Relaxed point defects in Ca3Ta2O8 (I41/a)

Each is one defect in a periodic cell, named by the atoms that it adds and removes. Nearby atoms may have rearranged, and its site needn't be the most stable one. Unless it was free, the lattice is the bulk crystal's, which may come from another functional.

One interstitial H atom (Ca12HO32Ta8, charge +1), loosely relaxed in r2SCAN:
53
Lattice="5.8342 -5.8342 5.0184 5.8342 5.8342 5.0184 -5.8342 -5.8342 5.0184" pbc="T T T"
O 0.468 -0.709 2.594
Ca 0.01 -2.915 3.8
Ca 1.503 0.595 4.045
O 2.162 -3.367 4.968
O -2.179 -2.461 5.006
O 5.36 1.148 4.961
O 5.375 -4.658 5.141
O -3.342 -5.121 5.219
O 3.367 -0.723 5.236
O -0.62 -4.543 5.576
O 0.635 -1.3 5.573
Ca 1.525 -5.229 6.096
Ta 4.917 -6.485 6.312
Ta -2.243 -3.898 6.251
Ca 5.85 -2.892 6.33
Ta 2.251 -1.965 6.26
Ta 6.791 0.644 6.25
Ca 3.496 1.441 6.53
Ca -3.478 -7.276 6.594
O 7.399 2.267 6.968
O 4.267 3.544 6.975
O 3.654 -5.391 7.343
O 8.05 -0.466 7.321
O 7.663 -3.406 7.422
O 0.449 -6.602 7.468
O 4.043 -2.437 7.452
O 1.778 -3.398 7.619
O 5.424 0.587 7.623
O -1.726 -2.448 7.674
O 2.136 -0.461 7.738
O -2.158 -5.368 7.756
O 1.62 -9.4 8.096
O -1.63 -8.112 8.097
Ca 2.355 -7.278 8.534
Ca 9.312 1.422 8.555
Ta 8.279 -1.997 8.715
H 6.299 -0.45 8.665
Ta -0.94 -6.505 8.782
Ta 3.578 -3.862 8.789
Ca 0.063 -2.913 8.836
Ta 0.907 0.672 8.79
Ca 4.11 -0.592 9.024
O 6.474 -1.206 9.299
O 5.202 -4.506 9.483
O 2.465 -5.108 9.834
O 9.239 -0.725 9.836
O 0.483 -1.115 9.967
O 0.476 -6.985 10.127
O 7.975 -3.266 10.096
O 3.629 -2.481 10.116
Ca 4.362 -6.365 11.004
Ca 5.797 -2.929 11.336
O 5.361 -5.076 12.5

One interstitial H atom (Ca12HO32Ta8, atomic moments summing to 0.7 μB), loosely relaxed in r2SCAN:
53
Lattice="5.8342 -5.8342 5.0184 5.8342 5.8342 5.0184 -5.8342 -5.8342 5.0184" pbc="T T T"
O 0.441 -0.712 2.553
Ca -0.001 -2.912 3.774
Ca 1.471 0.56 4.036
O -2.172 -2.474 4.946
O 2.159 -3.352 4.973
O 5.365 1.12 4.962
O -3.331 -5.143 5.196
O 5.412 -4.624 5.155
O 3.36 -0.726 5.228
O -0.607 -4.535 5.553
O 0.636 -1.29 5.564
Ca 1.525 -5.244 6.076
Ta -2.236 -3.89 6.231
Ta 4.865 -6.472 6.261
Ta 2.248 -1.959 6.267
Ta 6.806 0.624 6.278
Ca 5.914 -2.888 6.394
Ca 3.49 1.445 6.495
Ca -3.493 -7.27 6.577
O 7.405 2.268 6.982
O 4.233 3.558 6.955
O 8.051 -0.466 7.326
O 3.646 -5.379 7.358
O 7.724 -3.504 7.421
O 4.053 -2.441 7.447
O 0.462 -6.597 7.488
O 1.763 -3.368 7.639
O -1.702 -2.429 7.557
O 5.406 0.612 7.611
O -2.115 -5.383 7.735
O 2.158 -0.441 7.727
O 1.607 -9.387 8.098
O -1.633 -8.113 8.088
Ca 2.362 -7.269 8.518
Ca 9.304 1.423 8.557
Ta -0.932 -6.514 8.788
Ta 3.561 -3.858 8.789
Ca -0.008 -2.933 8.825
Ta 8.32 -2.073 8.758
H 6.393 -0.458 8.769
Ta 0.914 0.68 8.788
Ca 4.156 -0.578 9.031
O 5.177 -4.519 9.483
O 6.517 -1.136 9.477
O 2.451 -5.102 9.832
O 0.445 -1.118 9.929
O 9.182 -0.584 9.866
O 0.484 -7.003 10.143
O 7.865 -3.35 10.128
O 3.628 -2.47 10.111
Ca 4.348 -6.387 11.012
Ca 5.803 -2.924 11.321
O 5.359 -5.085 12.503

One interstitial H atom (Ca48HO128Ta32, charge -1), relaxed in r2SCAN:
209
Lattice="0 11.6683 -10.0369 11.6683 0 -10.0369 -11.6683 0 -10.0369" pbc="T T T"
O 0.393 10.917 -27.536
Ca 0 8.755 -26.348
O -2.175 9.212 -25.157
O 2.2 8.309 -25.148
O 3.404 10.951 -24.886
O -0.615 7.158 -24.526
O 0.653 10.366 -24.53
Ca 1.525 6.411 -24.082
Ca -1.491 11.109 -24.11
Ta 2.301 9.725 -23.869
Ta -2.243 7.82 -23.848
O -3.635 11.22 -22.813
O 7.994 11.224 -22.811
O -4.036 8.274 -22.69
O 4.093 9.226 -22.685
O 0.49 5.106 -22.616
O 1.808 8.293 -22.494
O -1.756 9.232 -22.494
O -2.164 6.287 -22.386
O 2.191 11.232 -22.377
Ca 2.378 4.378 -21.528
Ta -0.922 5.186 -21.333
Ta 3.584 7.815 -21.331
Ca 0.027 8.753 -21.347
Ta -3.569 9.696 -21.33
Ta 8.066 9.699 -21.345
Ca -4.335 6.409 -21.073
Ca -7.353 11.104 -21.097
Ca 4.332 11.108 -21.071
O -6.475 7.152 -20.651
O -5.215 10.318 -20.705
O 5.198 7.148 -20.625
O 6.455 10.361 -20.636
O 2.474 6.573 -20.274
O 9.176 10.949 -20.303
O -2.487 10.957 -20.279
O -0.462 6.987 -20.176
O 0.462 10.534 -20.181
O -0.468 1.144 -19.969
O 0.472 4.698 -19.96
O -3.633 8.302 -20.028
O 8.012 8.297 -20.048
O -8.039 9.206 -20.034
O 3.645 9.213 -20.027
O -2.469 5.117 -19.879
Ca 4.321 5.239 -19.043
Ca 0.046 2.908 -18.812
Ta -3.568 3.865 -18.841
Ta 0.949 6.501 -18.809
Ca 5.825 8.748 -18.826
Ca -5.834 8.767 -18.816
Ta -0.952 11.023 -18.821
Ta 10.703 11.009 -18.825
Ca -2.349 7.261 -18.563
Ca -9.372 10.244 -18.585
Ca 2.346 10.256 -18.57
O 10.03 9.384 -18.153
O -10.065 8.108 -18.117
O 1.596 8.133 -18.132
O -1.606 9.398 -18.133
O -2.211 0.452 -17.787
O 2.182 5.406 -17.75
O -1.765 3.383 -17.687
O -5.325 10.826 -17.712
O 1.787 2.463 -17.624
O -6.285 6.576 -17.621
O 5.379 6.566 -17.611
O 6.284 10.938 -17.634
O -4.061 2.456 -17.484
O -0.457 6.581 -17.512
O 0.45 10.952 -17.523
O 3.315 0.273 -17.397
O 4.06 3.4 -17.416
O -3.648 5.381 -17.365
O 8.022 5.403 -17.362
O -4.209 8.106 -16.984
O 7.432 8.127 -17.008
O 4.225 9.389 -17.014
O -7.385 9.469 -17.004
Ca -8.162 7.333 -16.587
Ca 3.483 7.256 -16.563
Ca -3.473 10.261 -16.583
Ca 8.186 10.251 -16.583
Ta -6.746 11.189 -16.463
Ta -2.269 1.982 -16.326
Ca -5.831 2.928 -16.325
Ca 5.863 2.931 -16.283
Ta 2.258 3.84 -16.294
Ta -4.889 6.49 -16.316
Ta 6.774 6.506 -16.312
Ca -0.005 8.762 -16.313
Ta 4.891 11.013 -16.331
Ca -1.493 5.272 -16.059
Ca 1.457 0.547 -16.034
O -0.659 1.317 -15.622
O 0.632 4.528 -15.612
O -3.374 0.731 -15.29
O -8.295 5.113 -15.266
O -6.299 1.141 -15.193
O -5.363 4.694 -15.155
O 3.37 5.112 -15.249
O 5.296 1.199 -15.096
O 6.317 4.727 -15.142
O 2.171 8.299 -15.118
O -2.191 9.221 -15.108
O 2.158 2.465 -14.969
O -2.204 3.379 -15.023
O -6.295 6.986 -14.954
O 5.367 7.006 -14.952
O 6.305 10.519 -14.979
O -5.352 10.632 -15.046
O -3.359 6.553 -14.854
O 8.321 6.58 -14.859
O 3.358 10.939 -14.862
O -0.644 7.163 -14.489
O 0.627 10.357 -14.498
Ca 1.492 6.398 -14.074
Ca -1.495 11.122 -14.052
Ca -5.845 8.846 -13.914
Ta -4.89 0.649 -13.822
Ta 6.751 0.678 -13.805
Ca -0.005 2.927 -13.809
Ta -6.776 5.182 -13.796
Ta 4.886 5.188 -13.796
Ta -2.275 7.818 -13.816
Ca 5.847 8.769 -13.781
Ta 2.253 9.693 -13.814
Ca -8.192 1.419 -13.556
Ca 3.478 1.424 -13.533
Ca -3.487 4.41 -13.546
Ca 8.191 4.431 -13.541
O -4.245 2.275 -13.121
O 7.428 2.305 -13.126
O -7.437 3.553 -13.111
O 4.234 3.565 -13.102
O 3.637 6.285 -12.752
O -8.013 6.279 -12.746
O -4.103 8.307 -12.686
O 4.044 9.211 -12.664
O -6.303 0.684 -12.562
O -0.46 0.739 -12.607
O 0.447 5.115 -12.603
O 5.386 0.747 -12.469
O -5.38 5.096 -12.498
O 6.289 5.116 -12.492
O 1.761 8.282 -12.458
O -1.799 9.224 -12.452
O -2.198 6.297 -12.342
O 2.181 11.215 -12.346
O -10.053 2.286 -11.993
O 1.587 2.295 -11.969
O -1.611 3.562 -11.989
O 10.082 3.562 -11.981
Ca -2.363 1.422 -11.555
Ca 9.331 1.427 -11.554
Ca 2.349 4.425 -11.558
Ta -10.689 0.667 -11.265
Ta 0.934 0.663 -11.304
Ca -5.864 2.9 -11.309
Ca 5.836 2.931 -11.3
Ta -0.95 5.187 -11.304
Ta 3.567 7.814 -11.29
Ca -0.016 8.758 -11.312
Ca -4.355 6.408 -11.05
O 2.463 6.566 -10.245
O -3.646 2.478 -10.092
O 8.017 2.47 -10.106
O 3.639 3.385 -10.092
O -0.469 6.986 -10.144
O 0.451 10.518 -10.136
O -8.016 3.32 -9.986
O -0.481 1.15 -9.95
O 0.459 4.698 -9.946
O -9.191 0.744 -9.828
O 2.46 0.743 -9.835
O -2.474 5.121 -9.841
O -6.496 1.22 -9.736
O 5.195 1.331 -9.471
O -5.204 4.522 -9.463
O 6.47 4.528 -9.477
Ca 7.325 0.569 -9.058
Ca -4.394 0.609 -9.034
Ca 4.335 5.279 -9.042
Ta 3.568 1.987 -8.792
Ca 0.003 2.92 -8.793
Ta -3.574 3.876 -8.791
Ta 0.937 6.494 -8.781
Ta -7.943 1.873 -8.678
Ca -2.364 7.257 -8.537
O -2.175 0.469 -7.732
O 2.179 5.384 -7.744
O 1.773 2.458 -7.628
O -1.755 3.414 -7.626
H -6.431 1.238 -7.467
O -0.465 6.572 -7.487
O -4.033 2.479 -7.428
O 4.06 3.397 -7.436
O 3.639 0.449 -7.335
Ta -2.246 2 -6.267
Ta 2.261 3.874 -6.269
Ca 1.495 0.572 -6.022
Ca -1.491 5.284 -6.013
O -0.628 1.327 -5.576
O 0.643 4.535 -5.577
O -3.37 0.78 -5.23
O 2.191 2.469 -4.976
O -2.171 3.394 -4.962
Ca 0.016 2.921 -3.75
O -0.437 0.732 -2.543

One interstitial Zn atom (Ca12O32Ta8Zn, charge +2), loosely relaxed in r2SCAN:
53
Lattice="5.8342 -5.8342 5.0184 5.8342 5.8342 5.0184 -5.8342 -5.8342 5.0184" pbc="T T T"
O 0.404 -0.815 2.642
Ca 0.042 -2.964 3.793
Ca 1.519 0.663 3.916
Zn 4.198 2.704 4.848
O 2.283 -3.357 4.901
O -2.24 -2.427 5.043
O 5.326 -4.748 5.219
O 3.356 -0.592 5.217
O -3.363 -5.107 5.255
O -0.631 -4.475 5.602
O 0.639 -1.559 5.861
Ca 1.546 -5.253 6.026
Ca 5.857 -2.84 6.13
Ta 2.45 -2.011 6.195
Ta 6.725 0.778 6.188
Ta 4.894 -6.492 6.329
Ta -2.267 -3.867 6.282
Ca -3.52 -7.286 6.52
Ca 3.166 1.322 6.836
O 4.259 3.42 6.764
O 7.446 2.282 7.038
O 7.946 -0.427 7.281
O 0.442 -6.573 7.42
O 3.646 -5.523 7.421
O 7.532 -3.322 7.416
O 4.149 -2.412 7.406
O 5.291 0.74 7.438
O 1.985 -3.516 7.542
O -2.262 -5.401 7.708
O -1.818 -2.589 7.841
O 2.125 -0.543 7.841
O -1.567 -8.112 8.119
O 1.513 -9.406 8.185
Ca 0.312 -2.405 8.165
Ca 9.292 1.388 8.438
Ca 2.282 -7.205 8.595
Ta -0.952 -6.45 8.687
Ta 7.951 -1.832 8.669
Ta 3.608 -3.857 8.794
Ta 0.887 0.613 8.894
Ca 4.341 -0.569 9.036
O 5.241 -4.531 9.505
O 6.403 -1.304 9.538
O -0.263 -4.411 9.672
O 9.155 -0.749 9.804
O 2.541 -5.084 9.876
O 0.453 -1.201 9.984
O 0.408 -6.814 10.095
O 8.095 -3.35 10.075
O 3.659 -2.465 10.085
Ca 4.414 -6.315 10.893
Ca 5.824 -2.877 11.295
O 5.372 -5.274 12.584

One interstitial Zn atom (Ca12O32Ta8Zn), loosely relaxed in r2SCAN:
53
Lattice="5.8342 -5.8342 5.0184 5.8342 5.8342 5.0184 -5.8342 -5.8342 5.0184" pbc="T T T"
O 0.361 -0.396 2.333
Ca -0.1 -2.91 3.713
Zn 2.615 -1.943 3.685
Ca 1.54 0.639 3.832
O -2.151 -2.428 4.908
O 5.354 -4.706 5.043
O 5.366 1.142 4.968
O 2.434 -3.379 5.102
O -3.397 -5.068 5.24
O 3.514 -0.778 5.416
O -0.643 -4.473 5.5
O 0.669 -1.456 5.765
Ca 1.478 -5.249 5.974
Ca 5.717 -2.861 6.104
Ta 4.778 -6.453 6.201
Ta -2.267 -3.811 6.234
Ta 6.79 0.669 6.306
Ta 2.31 -1.966 6.496
Ca 3.487 1.418 6.533
O 7.391 2.346 6.858
O 4.25 3.565 6.961
O 3.556 -5.384 7.319
O 7.532 -3.305 7.334
O 8.04 -0.365 7.374
O 0.455 -6.518 7.456
O 4.13 -2.474 7.544
O -1.852 -2.334 7.55
O 5.394 0.752 7.615
O -1.941 -5.1 7.789
O 1.8 -3.371 7.772
O 2.273 -0.431 7.828
O -1.193 -8.276 8.48
Ca 2.364 -7.211 8.505
Ca 9.407 1.274 8.544
Ca -0.148 -3.005 8.682
Ta 8.044 -1.964 8.732
Ta -0.86 -6.402 8.815
Ta 0.939 0.691 8.754
Ta 3.642 -3.892 8.87
Ca 4.387 -0.558 9.093
O 5.251 -4.594 9.513
O 6.454 -1.327 9.501
O 0.305 -1.174 9.764
O 9.092 -0.667 9.809
O 2.545 -5.12 9.894
O 8.1 -3.37 10.011
O 0.596 -6.89 10.132
O 3.744 -2.495 10.186
Ca 4.377 -6.399 11.003
Ca 2.055 -1.394 11.169
Ca 5.872 -2.921 11.327
O 5.439 -5.091 12.428
O 7.485 -3.548 13.072

One interstitial Zn atom (Ca12O32Ta8Zn, charge +1, atomic moments summing to 0.7 μB), loosely relaxed in r2SCAN:
53
Lattice="5.8342 -5.8342 5.0184 5.8342 5.8342 5.0184 -5.8342 -5.8342 5.0184" pbc="T T T"
O -1.632 -2.261 1.949
O 0.387 -0.579 2.431
Ca -0.154 -2.904 3.737
Zn 2.605 -2.057 3.682
Ca 1.518 0.609 3.899
O -2.182 -2.448 4.932
O 5.401 1.177 4.967
O 5.367 -4.695 5.064
O 2.417 -3.389 5.078
O -3.385 -5.084 5.225
O 3.423 -0.755 5.265
O -0.644 -4.479 5.544
O 0.666 -1.432 5.683
Ca 1.485 -5.253 5.963
Ta 4.806 -6.464 6.233
Ca 5.775 -2.87 6.161
Ta -2.275 -3.831 6.25
Ta 6.833 0.71 6.327
Ta 2.292 -1.944 6.467
Ca 3.489 1.428 6.515
O 7.52 2.337 7.029
O 3.602 -5.359 7.313
O 7.548 -3.36 7.377
O 8.035 -0.398 7.357
O 0.496 -6.494 7.482
O 4.111 -2.435 7.493
O -1.848 -2.372 7.566
O 5.406 0.799 7.599
O 1.789 -3.352 7.719
O -2.028 -5.222 7.79
O 2.268 -0.404 7.771
O 1.613 -9.352 8.082
O -1.337 -8.174 8.313
Ca 2.383 -7.211 8.504
Ca 9.414 1.219 8.553
Ca -0.118 -2.958 8.689
Ta -0.81 -6.367 8.825
Ta 3.634 -3.861 8.835
Ta 8.054 -1.989 8.754
Ta 0.945 0.705 8.755
Ca 4.4 -0.537 9.064
O 5.233 -4.567 9.495
O 6.469 -1.304 9.493
O 0.351 -1.159 9.81
O 9.139 -0.716 9.815
O 2.516 -5.057 9.885
O 8.048 -3.378 10.044
O 3.739 -2.46 10.137
O 0.58 -6.884 10.166
Ca 4.371 -6.399 10.993
Ca 2.107 -1.379 11.176
Ca 5.853 -2.913 11.301
O 5.436 -5.109 12.436

One interstitial C atom (CCa12O32Ta8, charge +2), loosely relaxed in r2SCAN:
53
Lattice="5.8342 -5.8342 5.0184 5.8342 5.8342 5.0184 -5.8342 -5.8342 5.0184" pbc="T T T"
O 0.31 -0.67 2.442
Ca 0.004 -2.952 3.871
Ca 1.425 0.493 3.956
O 2.089 -3.422 4.934
O 5.328 1.089 4.866
O -2.201 -2.467 4.986
O 5.422 -4.434 5.09
O -3.454 -4.99 5.217
O 3.362 -0.867 5.165
O 3.258 2.97 5.265
O -0.679 -4.603 5.514
O 0.659 -1.293 5.518
Ca 1.484 -5.306 6.033
Ta 4.916 -6.06 6.072
Ta 6.726 0.627 6.143
Ta 2.23 -2.068 6.249
C 4.02 3.573 6.158
Ta -2.253 -3.875 6.261
Ca -3.614 -7.263 6.45
Ca 5.959 -2.755 6.459
Ca 3.488 0.974 6.512
O 7.261 2.267 6.897
O 8.051 -0.476 7.225
O 3.543 -5.487 7.316
O 4.191 2.986 7.264
O 0.401 -6.652 7.412
O 4.012 -2.538 7.384
O 5.412 0.334 7.469
O 1.714 -3.433 7.616
O -1.692 -2.393 7.563
O -2.21 -5.378 7.717
O 7.704 -3.399 7.664
O 2.171 -0.497 7.709
O -1.741 -8.078 7.922
Ca 9.191 1.541 8.364
Ca 2.272 -7.306 8.561
Ta 8.278 -1.756 8.633
Ta -0.991 -6.541 8.697
Ta 0.97 0.703 8.664
Ta 3.535 -3.89 8.768
Ca -0.013 -2.885 8.84
Ca 4.439 -0.638 9.15
O 5.2 -4.497 9.428
O 6.635 -1.561 9.531
O 9.189 -0.352 9.679
O 2.47 -5.161 9.817
O 0.436 -0.994 9.819
O 0.456 -7.031 10.03
O 3.557 -2.503 10.06
Ca 4.384 -6.385 10.969
Ca 5.689 -2.927 11.338
O 5.324 -5.063 12.493
O 7.472 -3.589 12.846

One interstitial C atom (CCa12O32Ta8, charge +4), loosely relaxed in r2SCAN:
53
Lattice="5.8342 -5.8342 5.0184 5.8342 5.8342 5.0184 -5.8342 -5.8342 5.0184" pbc="T T T"
O 0.298 -0.911 2.432
O -1.992 -2.616 2.728
C -2.843 -2.99 3.6
Ca 0.207 -2.957 3.747
Ca 1.354 0.479 3.991
O 2.273 -3.414 4.939
O 5.368 1.173 4.925
O -3.391 -5.174 5.225
O 5.395 -4.688 5.171
O 3.398 -0.779 5.173
O -0.733 -4.374 5.534
O 0.669 -1.366 5.563
Ca 1.392 -5.244 5.889
Ta 4.877 -6.216 6.149
Ca 5.9 -2.814 6.209
Ta 2.312 -2.034 6.226
Ta 6.82 0.707 6.321
Ca 3.557 1.262 6.318
Ta -2.338 -4.037 6.43
Ca -3.465 -7.308 6.531
O 7.536 2.283 7.064
O 3.6 -5.364 7.256
O 8.055 -0.45 7.329
O 0.379 -6.427 7.425
O 4.126 -2.411 7.397
O 7.554 -3.446 7.459
O -1.819 -2.458 7.463
O 1.829 -3.353 7.621
O 5.411 0.82 7.572
O -2.267 -5.42 7.742
O 2.318 -0.409 7.663
O -1.51 -8.12 8.076
O 1.886 -9.386 8.235
Ca 9.367 1.491 8.403
Ca 2.193 -6.587 8.586
Ca -0.038 -2.974 8.675
Ta -0.94 -6.5 8.809
Ta 3.617 -3.702 8.801
Ta 8.103 -2.061 8.778
Ta 1.046 0.379 8.793
Ca 4.43 -0.5 9.014
O 5.138 -4.575 9.473
O 6.578 -1.241 9.489
O 0.528 -1.166 9.789
O 3.132 -8.416 9.85
O 2.432 -4.85 9.876
O 9.426 -1.12 9.937
O 0.522 -6.889 10.086
O 7.944 -3.451 10.068
O 3.779 -2.359 10.101
Ca 4.432 -6.383 11.05
Ca 5.863 -2.847 11.232
O 5.552 -5.046 12.527

One interstitial C atom (CCa12O32Ta8), loosely relaxed in r2SCAN:
53
Lattice="5.8342 -5.8342 5.0184 5.8342 5.8342 5.0184 -5.8342 -5.8342 5.0184" pbc="T T T"
O 0.376 -1.028 2.544
Ca 0.113 -3.03 3.874
Ca 1.4 0.377 3.998
O -2.099 -2.504 4.888
O 5.375 1.136 4.909
O 2.217 -3.394 4.993
O 5.449 -4.634 5.135
O -3.272 -5.088 5.156
O 3.368 -0.763 5.195
O -0.569 -4.559 5.594
O 0.653 -1.352 5.597
Ca 1.548 -5.262 6.1
Ta 5.048 -6.31 6.17
Ta -2.207 -3.885 6.226
Ca 5.869 -2.854 6.334
Ta 2.292 -1.989 6.294
Ta 6.793 0.615 6.283
Ca 3.465 1.389 6.428
Ca -3.414 -7.312 6.531
O 7.542 2.202 6.997
O 3.748 -5.252 7.275
O 7.931 -0.58 7.285
O 7.636 -3.516 7.406
O 4.058 -2.421 7.439
O 0.454 -6.574 7.479
O -1.782 -2.447 7.556
O 2.268 -0.373 7.647
O 5.362 0.821 7.563
O -2.179 -5.417 7.697
O 1.753 -3.351 7.67
O 1.601 -9.35 8.081
O -1.604 -8.124 8.077
Ca 9.317 1.446 8.486
Ca 2.311 -7.248 8.574
Ta 1.03 0.665 8.719
Ta -0.944 -6.492 8.757
Ta 3.571 -3.879 8.786
Ta 8.12 -2.187 8.816
Ca -0.055 -2.829 8.856
Ca 4.417 -0.573 9.026
O 5.146 -4.623 9.501
O 6.508 -1.423 9.473
O 2.451 -5.113 9.821
O 9.073 -0.562 9.826
O 0.695 -1.037 9.912
O 0.465 -6.984 10.119
O 7.76 -3.627 10.065
O 3.707 -2.467 10.081
C 9.691 -1.886 10.311
Ca 4.336 -6.43 11.022
Ca 5.844 -2.943 11.248
O 9.428 -2.011 11.685
O 5.389 -5.185 12.536

One interstitial C atom (CCa12O32Ta8, charge +1, atomic moments summing to 0.7 μB), loosely relaxed in r2SCAN:
53
Lattice="5.8342 -5.8342 5.0184 5.8342 5.8342 5.0184 -5.8342 -5.8342 5.0184" pbc="T T T"
O 0.305 -0.757 2.485
Ca 0.005 -2.93 3.834
Ca 1.42 0.478 3.958
O 2.097 -3.401 4.95
O 5.351 1.058 4.857
O -2.195 -2.455 4.993
O 5.379 -4.496 5.058
O -3.427 -4.97 5.207
O 3.354 -0.856 5.153
O 3.157 2.95 5.254
O -0.661 -4.595 5.505
O 0.651 -1.273 5.51
Ca 1.509 -5.275 6.048
Ta 4.902 -6.203 6.081
Ta 6.751 0.595 6.153
C 3.984 3.585 6.151
Ta -2.233 -3.87 6.259
Ta 2.216 -2.036 6.269
Ca 5.92 -2.831 6.418
Ca -3.591 -7.269 6.463
Ca 3.501 1.002 6.491
O 7.283 2.247 6.894
O 8.066 -0.483 7.228
O 3.598 -5.356 7.315
O 4.159 2.966 7.293
O 0.421 -6.634 7.412
O 4.002 -2.492 7.392
O 5.418 0.323 7.452
O 1.681 -3.38 7.648
O 7.683 -3.415 7.641
O -1.695 -2.404 7.57
O -2.196 -5.39 7.708
O 2.174 -0.452 7.682
O -1.714 -8.088 7.936
Ca 9.223 1.528 8.406
Ca 2.337 -7.326 8.497
Ta -0.965 -6.542 8.705
Ta 8.242 -1.793 8.654
Ta 0.94 0.718 8.676
Ta 3.544 -3.882 8.76
Ca -0.06 -2.858 8.926
Ca 4.405 -0.617 9.128
O 5.212 -4.475 9.436
O 6.584 -1.544 9.5
O 9.168 -0.381 9.666
O 2.485 -5.164 9.806
O 0.539 -0.972 9.822
O 0.475 -7.061 10.032
O 3.583 -2.482 10.072
Ca 4.368 -6.386 10.975
Ca 5.692 -2.915 11.321
O 5.323 -5.068 12.466
O 7.421 -3.551 12.888

One interstitial C atom (CCa12O32Ta8, charge +3, atomic moments summing to 0.6 μB), loosely relaxed in r2SCAN:
53
Lattice="5.8342 -5.8342 5.0184 5.8342 5.8342 5.0184 -5.8342 -5.8342 5.0184" pbc="T T T"
O 0.316 -0.881 2.451
O -1.987 -2.518 2.641
C -2.661 -3.186 3.603
Ca 0.144 -2.972 3.727
Ca 1.389 0.489 4.002
O -2.572 -2.583 4.844
O 2.246 -3.406 4.938
O 5.381 1.189 4.918
O 5.354 -4.679 5.184
O 3.381 -0.758 5.185
O -3.409 -5.167 5.265
O -0.7 -4.429 5.57
O 0.652 -1.358 5.566
Ca 1.424 -5.25 5.929
Ta 4.87 -6.234 6.163
Ca 5.888 -2.816 6.222
Ta 2.294 -2.024 6.228
Ta 6.832 0.685 6.288
Ta -2.317 -3.997 6.397
Ca 3.568 1.302 6.368
Ca -3.48 -7.286 6.52
O 7.514 2.287 7.013
O 3.589 -5.359 7.262
O 8.07 -0.439 7.337
O 0.378 -6.454 7.428
O 4.099 -2.423 7.39
O 7.556 -3.426 7.462
O -1.813 -2.446 7.48
O 1.802 -3.346 7.628
O 5.443 0.749 7.557
O -2.263 -5.395 7.749
O 2.284 -0.401 7.676
O -1.546 -8.106 8.079
O 1.865 -9.343 8.269
Ca 9.344 1.491 8.407
Ca 2.224 -6.791 8.555
Ca -0.042 -2.92 8.7
Ta -0.949 -6.485 8.798
Ta 3.603 -3.742 8.79
Ta 8.094 -2.049 8.78
Ta 1.04 0.476 8.782
Ca 4.395 -0.487 9.027
O 5.169 -4.537 9.451
O 6.558 -1.248 9.491
O 0.521 -1.112 9.804
O 2.49 -4.972 9.856
O 9.401 -1.073 9.922
O 0.502 -6.897 10.088
O 7.964 -3.44 10.073
O 3.738 -2.383 10.089
Ca 4.395 -6.386 11.02
Ca 5.863 -2.849 11.24
O 5.523 -5.019 12.514

One interstitial Be atom (BeCa12O32Ta8, charge +2), loosely relaxed in r2SCAN:
53
Lattice="5.8342 -5.8342 5.0184 5.8342 5.8342 5.0184 -5.8342 -5.8342 5.0184" pbc="T T T"
Be 1.118 0.993 1.373
O -1.393 -2.258 1.974
O 0.607 -0.268 2.244
Ca -0.02 -3.068 3.83
Ca 1.477 0.486 4.162
O -2.152 -2.515 4.937
O 5.335 1.125 4.93
O 2.127 -3.393 4.966
O 3.411 -0.828 5.248
O -3.468 -5.163 5.353
O 5.699 -4.483 5.358
O -0.665 -4.622 5.513
O 0.627 -1.299 5.541
Ca 1.487 -5.259 6.073
Ta 4.805 -6.468 6.2
Ta 6.744 0.64 6.24
Ta -2.211 -3.872 6.261
Ta 2.229 -2.016 6.28
Ca 5.751 -2.511 6.463
Ca 3.512 1.416 6.534
Ca -3.409 -7.376 6.635
O 7.4 2.242 7.016
O 7.96 -0.552 7.247
O 3.599 -5.413 7.306
O 7.528 -3.562 7.28
O 0.422 -6.653 7.409
O 3.917 -2.443 7.495
O 1.699 -3.432 7.605
O -1.826 -2.487 7.604
O 5.367 0.61 7.557
O -2.151 -5.365 7.744
O 2.148 -0.427 7.723
O -1.667 -8.117 8.059
Ca 9.174 1.462 8.446
Ca 2.319 -7.276 8.538
Ta -0.948 -6.507 8.739
Ta 8.102 -1.999 8.748
Ta 0.909 0.689 8.687
Ta 3.548 -3.899 8.808
Ca -0.038 -2.947 8.792
Ca 4.264 -0.611 9.058
O 6.39 -1.512 9.285
O 5.171 -4.568 9.478
O 2.456 -5.114 9.846
O 0.255 -1.046 9.765
O 9.103 -0.677 9.823
O 0.522 -6.94 10.027
O 8.12 -3.398 10.01
O 3.622 -2.512 10.116
Ca 4.323 -6.405 11.011
Ca 5.8 -2.914 11.257
O 5.281 -5.054 12.541
O 7.499 -3.578 13.004

One interstitial Be atom (BeCa12O32Ta8), loosely relaxed in r2SCAN:
53
Lattice="5.8342 -5.8342 5.0184 5.8342 5.8342 5.0184 -5.8342 -5.8342 5.0184" pbc="T T T"
O 0.429 -0.765 2.528
Ca 0.048 -2.95 3.72
Ca 1.415 0.525 4.057
Be -3.092 -3.677 4.428
O 2.185 -3.372 4.899
O -2.287 -2.555 5.008
O 5.321 1.142 4.977
O -3.277 -5.062 5.135
O 5.39 -4.691 5.114
O 3.399 -0.728 5.192
O -0.668 -4.562 5.413
O 0.653 -1.333 5.538
Ca 1.431 -5.225 5.988
Ca 5.967 -2.872 6.206
Ta 2.32 -1.968 6.191
Ta 4.852 -6.508 6.282
Ta 6.788 0.602 6.268
Ca -3.479 -7.335 6.537
Ca 3.527 1.369 6.451
Ta -1.989 -4.057 6.709
O 7.451 2.241 6.961
O 4.209 3.533 6.962
O 3.651 -5.416 7.321
O 8.05 -0.494 7.287
O 0.555 -6.679 7.393
O 4.147 -2.471 7.357
O 1.862 -3.395 7.549
O 7.709 -3.382 7.465
O 5.399 0.705 7.563
O -2.568 -5.617 7.726
O -1.64 -2.414 7.71
O 2.176 -0.507 7.701
O -1.571 -8.035 7.944
O 1.754 -9.429 8.28
Ca 2.387 -7.075 8.528
Ca 9.364 1.53 8.469
Ta -0.889 -6.311 8.636
Ta 3.61 -3.827 8.738
Ca 0.158 -3.034 8.811
Ta 8.108 -1.977 8.815
Ta 0.89 0.485 8.798
Ca 4.364 -0.568 9.014
O 6.478 -1.322 9.443
O 5.175 -4.54 9.486
O 2.434 -5.024 9.783
O 9.217 -0.713 9.82
O 0.48 -1.151 9.894
O 3.642 -2.435 10.021
O 0.528 -6.913 10.057
O 8.003 -3.373 10.121
Ca 4.357 -6.484 11.06
Ca 5.832 -2.865 11.28
O 5.447 -5.079 12.463
